Relaxed structures: P-6m2 MoP(0001) on Fd-3m Mg2GeO4(111)

6 cells of MoP(0001) on 2 of Mg2GeO4(111), with [10-10] along [1-10]; the film is strained by +3.9% and +3.9% in the plane and −2.4% along its normal. The learned potential PET-MAD placed the film on the substrate, for up to three pairs of terminations. DFT then relaxed up to 6 Å on each side of the interface, with the rest of the substrate held and the rest of the film rigid, and the same atoms of each slab alone.

The interface (16 Ge, 32 Mg, 24 Mo, 64 O and 24 P atoms), relaxed in r2SCAN+rVV10:
160
Lattice="-2.9065 5.0342 0 -8.7195 -5.0342 0 0 0 44.8" pbc="T T F"
O -11.607 0.004 6.816
O -3.005 1.613 6.969
O -8.631 1.728 7.008
Mg -2.899 3.376 7.743
Mg -7.3 -4.212 7.789
Mg -1.429 0.82 7.753
Mg -5.795 -1.788 8.104
Mg -7.354 0.906 8.103
Mg -4.239 0.907 8.131
O -10.143 -2.501 9.026
O -5.809 0.002 8.985
O -7.312 -2.503 9.114
O -8.73 -0.049 9.117
O -2.871 -0.033 9.167
O -7.205 2.551 9.21
O -4.369 2.562 9.165
O -8.698 -5.019 9.275
Ge -8.763 -1.705 9.742
Ge -5.761 3.384 9.825
Mg -8.814 1.623 10.332
Mg -2.811 1.734 10.29
Ge -5.814 0 10.898
Ge -0.003 -0.001 10.986
O -8.724 -1.681 11.529
O -5.819 -1.675 11.477
O -7.266 0.832 11.477
O -4.368 0.833 11.467
O -7.253 -4.188 11.595
O -1.466 0.851 11.573
O -2.902 3.34 11.573
O -5.811 3.356 11.593
Mg -7.266 -2.517 12.73
Mg -4.36 -2.517 12.73
Mg -8.72 0 12.73
Mg -2.907 0 12.73
Mg -4.36 2.517 12.73
Mg -1.453 2.517 12.73
O -8.72 -3.353 13.916
O -5.813 -3.356 13.914
O -10.17 -0.841 13.916
O -7.269 -0.841 13.916
O -4.357 -0.841 13.916
O -1.456 -0.841 13.916
O -5.813 1.681 13.916
O -2.907 1.678 13.914
Ge -5.813 0 14.51
Ge 0 0 14.51
Mg -8.72 -1.678 15.103
Mg -2.907 -1.678 15.103
Ge -5.813 -3.356 15.697
Ge -2.907 1.678 15.697
O -10.17 -2.515 16.291
O -7.269 -2.515 16.291
O -4.357 -2.516 16.291
O -8.72 -0.003 16.291
O -5.813 0 16.294
O -2.907 -0.003 16.291
O 0 0 16.294
O -4.362 2.519 16.291
Mg -8.72 -3.356 17.477
Mg -10.173 -0.839 17.477
Mg -7.266 -0.839 17.477
Mg -4.36 -0.839 17.477
Mg -1.453 -0.839 17.477
Mg -5.813 1.678 17.477
O -7.269 -4.197 18.662
O -8.72 -1.678 18.66
O -5.813 -1.675 18.662
O -2.907 -1.678 18.66
O -7.264 0.837 18.662
O -4.362 0.837 18.662
O -1.451 0.838 18.662
O -2.906 3.359 18.662
Ge -5.813 -3.356 19.257
Ge -2.907 1.678 19.257
Mg -5.813 0 19.85
Mg 0 0 19.85
Ge -8.709 -1.676 20.445
Ge -2.918 -1.678 20.449
O -8.715 -3.352 21.028
O -5.801 -3.349 21.034
O -10.163 -0.842 21.024
O -4.366 -0.839 21.048
O -1.46 -0.843 21.02
O -5.811 1.682 21.049
O -2.92 1.673 21.031
O -7.261 -0.841 21.051
Mg -10.134 0.847 22.19
Mg -7.262 0.841 22.244
Mg -1.473 0.856 22.19
Mg -2.917 3.324 22.183
Mg -5.816 -1.679 22.263
Mg -4.367 0.85 22.255
O -2.896 5.016 23.242
O -5.794 0.009 23.432
O -2.895 0.015 23.404
O -1.466 2.537 23.443
O -7.278 -2.544 23.468
O -8.697 0.013 23.464
O -7.292 2.487 23.458
O -4.371 2.549 23.503
Ge -8.717 -1.675 24.19
Ge -2.963 -1.645 24.158
Mg -5.84 -3.344 24.649
Mg -2.898 1.644 24.634
Ge -2.869 4.917 24.947
Ge -5.959 0.184 25.205
O -1.331 0.785 25.604
O -10.164 0.624 25.723
O -5.754 -1.616 25.814
O -2.885 3.376 25.841
O -4.242 0.739 25.88
Mo -3.66 -1.311 26.819
Mo -4.536 2.552 27.14
Mo -7.261 -2.127 27.24
Mo -9.723 -0.861 27.176
Mo -7.089 1.054 27.4
Mo -1.017 1.445 27.39
P -2.207 -0.531 28.633
P -7.889 -4.037 28.664
P -5.199 -2.274 28.663
P -8.018 -0.573 28.814
P -5.246 0.981 28.798
P -2.301 2.781 28.765
Mo -4.162 -0.622 30.231
Mo -4.226 2.772 30.229
Mo -7.073 -2.296 30.303
Mo -9.988 -0.613 30.301
Mo -1.242 1.096 30.291
Mo -7.119 1.12 30.35
P -8.054 -3.963 31.837
P -5.166 -2.255 31.848
P -2.236 -0.589 31.832
P -5.151 1.074 31.831
P -2.258 2.743 31.838
P -8.052 -0.607 31.861
Mo -7.089 -2.278 33.377
Mo -9.995 -0.6 33.377
Mo -4.182 -0.6 33.377
Mo -7.089 1.079 33.377
Mo -1.276 1.079 33.377
Mo -4.182 2.757 33.377
P -8.058 -3.955 34.931
P -5.151 -2.277 34.931
P -8.058 -0.599 34.931
P -2.245 -0.599 34.931
P -5.151 1.079 34.931
P -2.245 2.757 34.931
Mo -7.09 -2.284 36.498
Mo -9.996 -0.606 36.498
Mo -4.183 -0.606 36.498
Mo -7.09 1.073 36.498
Mo -1.277 1.073 36.498
Mo -4.183 2.751 36.498
P -8.059 -3.965 38.003
P -5.152 -2.287 38.003
P -8.059 -0.609 38.003
P -2.246 -0.609 38.003
P -5.152 1.069 38.003
P -2.246 2.747 38.003

The strained slab of P-6m2 MoP(0001) alone (24 Mo and 24 P atoms), relaxed in r2SCAN+rVV10:
48
Lattice="-2.9065 5.0342 0 -8.7195 -5.0342 0 0 0 24" pbc="T T F"
Mo -7.025 -2.247 6.693
Mo -9.922 -0.556 6.691
Mo -4.133 -0.561 6.686
Mo -7.042 1.107 6.691
Mo -1.211 1.126 6.686
Mo -4.129 2.805 6.683
P -7.998 -3.922 8.026
P -5.087 -2.242 8.026
P -7.993 -0.572 8.033
P -2.19 -0.553 8.012
P -5.094 1.122 8.012
P -2.189 2.8 8.013
Mo -7.034 -2.23 9.673
Mo -9.942 -0.555 9.671
Mo -4.126 -0.553 9.668
Mo -7.032 1.126 9.671
Mo -1.222 1.124 9.668
Mo -4.127 2.803 9.666
P -8.004 -3.911 11.203
P -5.094 -2.231 11.203
P -8.002 -0.553 11.205
P -2.188 -0.555 11.199
P -5.094 1.126 11.2
P -2.191 2.801 11.2
Mo -7.033 -2.232 12.756
Mo -9.939 -0.554 12.756
Mo -4.126 -0.554 12.756
Mo -7.033 1.124 12.756
Mo -1.22 1.124 12.756
Mo -4.126 2.802 12.756
P -8.002 -3.91 14.31
P -5.095 -2.232 14.31
P -8.002 -0.554 14.31
P -2.189 -0.554 14.31
P -5.095 1.124 14.31
P -2.189 2.802 14.31
Mo -7.034 -2.238 15.877
Mo -9.94 -0.56 15.877
Mo -4.127 -0.56 15.877
Mo -7.034 1.118 15.877
Mo -1.221 1.118 15.877
Mo -4.127 2.796 15.877
P -8.003 -3.92 17.382
P -5.097 -2.241 17.382
P -8.003 -0.563 17.382
P -2.19 -0.563 17.382
P -5.097 1.115 17.382
P -2.19 2.793 17.382

The interface (16 Ge, 32 Mg, 24 Mo, 64 O and 24 P atoms), relaxed in r2SCAN+rVV10:
160
Lattice="-2.9065 5.0342 0 -8.7195 -5.0342 0 0 0 44.8" pbc="T T F"
O -7.088 -2.02 6.755
O -6.611 2.138 6.782
O -1.329 2.263 6.845
O -4.375 4.054 7.005
O -4.339 -0.145 7.136
Mg -5.546 -3.05 7.414
Ge -8.52 -2.513 7.541
Ge -3.127 -1.464 7.482
Mg -2.966 1.707 7.773
O -7.825 -4.208 8.174
Ge -0.516 -0.25 8.346
Ge -5.669 -0.01 8.473
O -7.282 0.723 8.928
O -5.74 -1.727 9.073
O -1.677 0.806 9.146
O -2.949 3.292 9.134
O -8.69 -1.785 9.204
O -2.953 -1.613 9.261
O -4.449 0.969 9.289
Mg -8.617 -0.08 10.235
Mg -7.2 -2.467 10.34
Mg -7.248 2.45 10.271
Mg -1.476 2.488 10.283
Mg -3.016 0.046 10.385
Mg -4.381 2.573 10.369
O -10.169 -0.807 11.439
O -8.687 -3.374 11.47
O -4.393 -0.876 11.538
O -7.254 -0.847 11.509
O -1.47 -0.805 11.534
O -8.721 1.625 11.459
O -5.852 1.676 11.538
O -2.915 1.712 11.533
Ge -5.813 0 12.095
Ge 0 0 12.095
Mg -8.72 -1.678 12.689
Mg -2.907 -1.678 12.689
Ge -5.813 -3.356 13.282
Ge -2.907 1.678 13.282
O -10.17 -2.515 13.876
O -7.269 -2.515 13.876
O -4.357 -2.516 13.876
O -8.72 -0.003 13.876
O -5.813 0 13.879
O -2.907 -0.003 13.876
O 0 0 13.879
O -4.362 2.519 13.876
Mg -8.72 -3.356 15.062
Mg -10.173 -0.839 15.062
Mg -7.266 -0.839 15.062
Mg -4.36 -0.839 15.062
Mg -1.453 -0.839 15.062
Mg -5.813 1.678 15.062
O -7.269 -4.197 16.247
O -8.72 -1.678 16.245
O -5.813 -1.675 16.247
O -2.907 -1.678 16.245
O -7.264 0.837 16.247
O -4.362 0.837 16.247
O -1.451 0.838 16.247
O -2.906 3.359 16.247
Ge -5.813 -3.356 16.842
Ge -2.907 1.678 16.842
Mg -5.813 0 17.435
Mg 0 0 17.435
Ge -8.72 -1.678 18.028
Ge -2.907 -1.678 18.028
O -8.72 -3.359 18.623
O -5.813 -3.356 18.625
O -10.175 -0.837 18.623
O -7.264 -0.837 18.623
O -4.362 -0.838 18.623
O -1.451 -0.837 18.623
O -5.813 1.675 18.623
O -2.907 1.678 18.625
Mg -7.266 -4.195 19.808
Mg -5.813 -1.678 19.808
Mg -7.266 0.839 19.808
Mg -4.36 0.839 19.808
Mg -1.453 0.839 19.808
Mg -2.907 3.356 19.808
O -7.262 -2.526 20.999
O -8.728 0.001 20.989
O -5.813 -0.009 20.988
O -2.904 0.001 20.993
O -0.004 0 21
O -7.277 2.51 21.01
O -4.359 2.512 21.004
O -1.466 2.507 20.999
Ge -8.724 -1.682 21.559
Ge -2.911 -1.679 21.572
Mg -8.74 1.655 22.223
Mg -2.912 1.657 22.216
Ge -5.814 -0.028 22.77
Ge -0.017 -0.009 22.782
O -8.725 -1.691 23.334
O -5.817 -1.673 23.416
O -2.915 -1.664 23.352
O -10.211 0.803 23.429
O -7.269 0.772 23.371
O -4.373 0.792 23.379
O -1.446 0.814 23.422
O -2.926 3.372 23.4
Mg -10.149 -2.496 24.531
Mg -7.213 2.457 24.506
Mg -4.43 2.486 24.523
Mg -7.312 -2.517 24.593
Mg -8.727 -0.066 24.602
Mg -2.924 -0.022 24.636
O -8.709 1.671 25.464
O -2.948 1.734 25.486
O -5.82 1.786 25.737
Mo -8.78 -1.919 27.277
Mo -5.8 0.461 27.32
Mo -2.256 1.83 27.271
Mo -5.831 3.238 27.283
Mo -8.705 -4.596 27.365
Mo -8.488 1.795 27.384
P -4.782 -1.415 28.67
P -1.873 -0.003 28.748
P -7.64 0.065 28.724
P -7.494 -3.201 28.832
P -10.567 -1.392 28.798
P -4.65 1.825 28.836
Mo -2.806 -1.561 30.35
Mo -8.584 -1.535 30.34
Mo -2.735 1.818 30.326
Mo -8.602 -4.86 30.36
Mo -5.639 -3.208 30.388
Mo -5.697 0.166 30.362
P -7.606 -3.202 31.904
P -10.527 -1.519 31.893
P -4.715 -1.522 31.901
P -7.615 0.142 31.903
P -1.819 0.132 31.897
P -4.703 1.821 31.905
Mo -8.587 -4.887 33.443
Mo -5.68 -3.209 33.443
Mo -8.587 -1.531 33.443
Mo -2.774 -1.531 33.443
Mo -5.68 0.147 33.443
Mo -2.774 1.825 33.443
P -7.618 -3.209 34.997
P -10.524 -1.531 34.997
P -4.711 -1.531 34.997
P -7.618 0.147 34.997
P -1.805 0.147 34.997
P -4.711 1.825 34.997
Mo -8.592 -4.885 36.564
Mo -5.686 -3.207 36.564
Mo -8.592 -1.529 36.564
Mo -2.78 -1.529 36.564
Mo -5.686 0.149 36.564
Mo -2.78 1.828 36.564
P -7.627 -3.205 38.069
P -10.533 -1.528 38.069
P -4.72 -1.528 38.069
P -7.627 0.151 38.069
P -1.814 0.151 38.069
P -4.72 1.829 38.069

The interface (16 Ge, 32 Mg, 24 Mo, 64 O and 24 P atoms), relaxed in r2SCAN+rVV10:
160
Lattice="-2.9065 5.0342 0 -8.7195 -5.0342 0 0 0 44.8" pbc="T T F"
O -7.088 -2.02 6.932
O -6.611 2.138 6.96
O -1.329 2.263 7.023
O -4.375 4.054 7.183
O -4.339 -0.145 7.314
Mg -5.546 -3.05 7.592
Ge -8.52 -2.513 7.719
Ge -3.127 -1.464 7.66
Mg -2.966 1.707 7.951
O -7.825 -4.208 8.351
Ge -0.516 -0.25 8.524
Ge -5.669 -0.01 8.651
O -7.282 0.723 9.106
O -5.74 -1.727 9.251
O -1.677 0.806 9.323
O -2.949 3.292 9.312
O -8.69 -1.785 9.382
O -2.953 -1.613 9.439
O -4.449 0.969 9.467
Mg -8.617 -0.08 10.413
Mg -7.248 2.45 10.448
Mg -7.2 -2.467 10.518
Mg -1.476 2.488 10.461
Mg -4.381 2.573 10.547
Mg -3.016 0.046 10.563
O -8.687 -3.374 11.648
O -10.169 -0.807 11.617
O -8.721 1.625 11.636
O -4.393 -0.876 11.715
O -7.254 -0.847 11.687
O -1.47 -0.805 11.712
O -5.852 1.676 11.716
O -2.915 1.712 11.711
Ge -5.813 0 12.273
Ge 0 0 12.273
Mg -8.72 -1.678 12.866
Mg -2.907 -1.678 12.866
Ge -5.813 -3.356 13.46
Ge -2.907 1.678 13.46
O -10.17 -2.515 14.054
O -7.269 -2.515 14.054
O -4.357 -2.516 14.054
O -8.72 -0.003 14.054
O -5.813 0 14.056
O -2.907 -0.003 14.054
O 0 0 14.056
O -4.362 2.519 14.054
Mg -8.72 -3.356 15.239
Mg -10.173 -0.839 15.239
Mg -7.266 -0.839 15.239
Mg -4.36 -0.839 15.239
Mg -1.453 -0.839 15.239
Mg -5.813 1.678 15.239
O -7.269 -4.197 16.425
O -8.72 -1.678 16.423
O -5.813 -1.675 16.425
O -2.907 -1.678 16.423
O -7.264 0.837 16.425
O -4.362 0.837 16.425
O -1.451 0.838 16.425
O -2.906 3.359 16.425
Ge -5.813 -3.356 17.019
Ge -2.907 1.678 17.019
Mg -5.813 0 17.613
Mg 0 0 17.613
Ge -8.72 -1.678 18.206
Ge -2.907 -1.678 18.206
O -8.72 -3.359 18.8
O -5.813 -3.356 18.803
O -10.175 -0.837 18.8
O -7.264 -0.837 18.8
O -4.362 -0.838 18.8
O -1.451 -0.837 18.8
O -5.813 1.675 18.8
O -2.907 1.678 18.803
Mg -7.266 -4.195 19.986
Mg -5.813 -1.678 19.986
Mg -7.266 0.839 19.986
Mg -4.36 0.839 19.986
Mg -1.453 0.839 19.986
Mg -2.907 3.356 19.986
O -8.718 -5.033 21.221
O -7.265 -2.519 21.21
O -8.725 0.003 21.209
O -5.815 -0.001 21.194
O -2.905 0.021 21.159
O -7.286 2.504 21.165
O -4.34 2.51 21.157
O -1.453 2.515 21.201
Ge -2.906 -1.678 21.671
Ge -8.721 -1.678 21.79
Mg -5.831 -3.366 22.404
Mg -2.892 1.688 22.384
Ge -11.618 0.004 23.006
Ge -5.822 -0.003 22.971
O -5.81 3.357 23.415
O -8.723 -1.677 23.591
O -5.806 -1.657 23.61
O -7.268 0.801 23.608
O -4.389 0.844 23.58
O -1.441 0.825 23.625
O -2.876 3.372 23.622
O -7.291 -4.183 23.656
Mg -2.949 -0.038 24.684
Mg -7.208 2.506 24.669
Mg -4.378 2.56 24.69
Mg -10.131 -2.549 24.837
Mg -7.26 -2.445 24.823
Mg -8.769 -0.028 24.828
O -2.964 1.645 25.729
O -8.658 1.712 25.736
O -2.914 -1.678 25.781
P -8.709 -1.682 26.981
P -5.785 0.02 27.023
P -2.929 4.997 26.997
P -8.694 1.69 27.404
P -2.928 1.658 27.399
P -5.814 3.346 27.437
Mo -9.598 -3.378 28.608
Mo -6.814 -1.592 28.622
Mo -9.741 -0.074 28.6
Mo -3.961 -0.017 28.711
Mo -6.726 1.588 28.704
Mo -3.827 3.422 28.692
P -8.695 -5.011 30.215
P -5.845 -3.362 30.154
P -8.725 -1.68 30.187
P -2.87 1.672 30.191
P -5.804 3.342 30.224
P -5.826 -0.038 30.274
Mo -9.669 -3.358 31.741
Mo -6.796 -1.704 31.745
Mo -9.685 -0.009 31.736
Mo -3.864 -0.011 31.76
Mo -6.795 1.662 31.755
Mo -3.853 3.355 31.751
P -8.716 -1.687 33.309
P -5.809 -0.009 33.309
P -8.716 1.669 33.309
P -2.903 1.669 33.309
P -5.809 3.348 33.309
P -2.903 5.026 33.309
Mo -6.778 -1.686 34.85
Mo -9.685 -0.008 34.85
Mo -3.872 -0.008 34.85
Mo -6.779 1.67 34.85
Mo -0.966 1.67 34.85
Mo -3.872 3.348 34.85
P -8.714 -1.686 36.482
P -5.808 -0.008 36.482
P -8.714 1.67 36.482
P -2.901 1.67 36.482
P -5.808 3.348 36.482
P -2.901 5.026 36.482
Mo -6.777 -1.685 37.847
Mo -9.683 -0.007 37.847
Mo -3.87 -0.007 37.847
Mo -6.777 1.671 37.847
Mo -0.963 1.671 37.847
Mo -3.87 3.349 37.847

The strained slab of P-6m2 MoP(0001) alone (24 Mo and 24 P atoms), relaxed in r2SCAN+rVV10:
48
Lattice="-2.9065 5.0342 0 -8.7195 -5.0342 0 0 0 24" pbc="T T F"
P -8.721 -1.68 6.668
P -5.815 -0.002 6.668
P -8.721 1.676 6.668
P -2.908 1.676 6.668
P -5.815 3.354 6.668
P -2.908 5.032 6.668
Mo -6.781 -1.684 8.142
Mo -9.687 -0.006 8.142
Mo -3.874 -0.006 8.142
Mo -6.781 1.672 8.142
Mo -0.968 1.672 8.142
Mo -3.874 3.35 8.142
P -8.72 -1.681 9.742
P -5.814 -0.003 9.742
P -8.72 1.675 9.742
P -2.907 1.675 9.742
P -5.814 3.353 9.742
P -2.907 5.031 9.742
Mo -6.781 -1.684 11.272
Mo -9.687 -0.006 11.272
Mo -3.874 -0.006 11.272
Mo -6.781 1.672 11.272
Mo -0.968 1.672 11.272
Mo -3.874 3.35 11.272
P -8.718 -1.685 12.826
P -5.811 -0.007 12.826
P -8.718 1.671 12.826
P -2.905 1.671 12.826
P -5.811 3.349 12.826
P -2.905 5.028 12.826
Mo -6.781 -1.684 14.367
Mo -9.687 -0.006 14.367
Mo -3.874 -0.006 14.367
Mo -6.781 1.672 14.367
Mo -0.968 1.672 14.367
Mo -3.874 3.35 14.367
P -8.716 -1.684 15.999
P -5.81 -0.006 15.999
P -8.716 1.672 15.999
P -2.903 1.672 15.999
P -5.81 3.35 15.999
P -2.903 5.028 15.999
Mo -6.779 -1.683 17.364
Mo -9.685 -0.005 17.364
Mo -3.872 -0.005 17.364
Mo -6.779 1.673 17.364
Mo -0.965 1.673 17.364
Mo -3.872 3.351 17.364
